Monoclinic Sr4FeCo3N8 from first principles

This crystal was built from SrFeN2 (Cmce; itself a constructed crystal) by replacing 75% of the Fe by Co in an ordered pattern.

Method
VASP relaxed the cell in r2SCAN, with PBE PAW potentials (N, Fe, Co, Sr_sv), a 520 eV cutoff, Gaussian smearing of 0.1 eV. A copy was also relaxed with PBEsol (VASP) and the machine-learned potential PET-OMat-S.

Computing times, on virtual CPUs of a shared Intel Xeon server
Method | k-points | One run
r2SCAN (VASP) | 7×7×5 | not given
PBEsol (VASP) | 7×7×5 | not given
PET-OMat-S | n/a | under 1 s on 1 CPU
PBEsol+DMFT (w2dynamics) | 8×8×4 | 14 min on 16 CPUs
One run is the wall time to compute the 16-atom cell from scratch, at fixed geometry with those k-points, plus any analysis of its bands, orbitals and charges, which differs between methods. DMFT's k-points and times are for primitive cells, which can have fewer atoms, and one run covers its bands and all the iterations of its loop.

The properties listed below are for a state with no moment on Co or Fe. The density of states is a broadened average over interpolated bands, and can be 20% or more from the value at the Fermi level itself.

Structure
data_Sr4FeCo3N8
_symmetry_space_group_name_H-M 'Cm'
_symmetry_Int_Tables_number 8
_cell_length_a 10.976
_cell_length_b 5.519
_cell_length_c 7.339
_cell_angle_alpha 90
_cell_angle_beta 90.29
_cell_angle_gamma 90
loop_
_atom_site_label
_atom_site_fract_x
_atom_site_fract_y
_atom_site_fract_z
N1 0.3828 0.2501 0.7534
N2 0.1216 0.2504 0.2495
N3 0.1127 0 0.5981
N4 0.8901 0 0.4007
N5 0.3875 0 0.0962
N6 0.6056 0 0.8989
Co1 0.0606 0 0.3638
Co2 0.9436 0 0.6335
Fe1 0.437 0 0.8657
Co3 0.5599 0 0.1361
Sr1 0.1592 0 0.9348
Sr2 0.8324 0 0.0688
Sr3 0.336 0 0.4317
Sr4 0.6666 0 0.566

Stability
At 0 K, PET-OMat-S finds no imaginary vibration in a supercell of 64 atoms. Its r2SCAN energy of mixing from SrFeN2 and SrCoN2 in the Cmce structure is −5 meV/atom.

Properties
Property | r2SCAN | PBEsol | PET-OMat-S
Formation energy (eV/atom) | −0.430 | −0.474 | −0.412
Volume per atom (Å³) | 13.89 | 13.54 | 14.15
Bulk modulus (GPa) | n/a | n/a | 90
Density of states within 0.4 eV of E_F (states/eV per atom) | 0.59 | 0.61 | n/a

It has no band gap in r2SCAN, and the states at the Fermi level are mainly Co d and N p. Dynamical mean-field theory (PBEsol+DMFT in w2dynamics; U = 8.1 eV and J = 0.88 eV on Co d; U = 7.2 eV and J = 0.82 eV on Fe d; a static U of 6 eV on N p) describes the paramagnet at 600 K. Such results depend on U and J, and some true Mott insulators stay metals. The paramagnet is a Fermi liquid. It has a mass enhancement of 1.3 and no large unscreened d moment.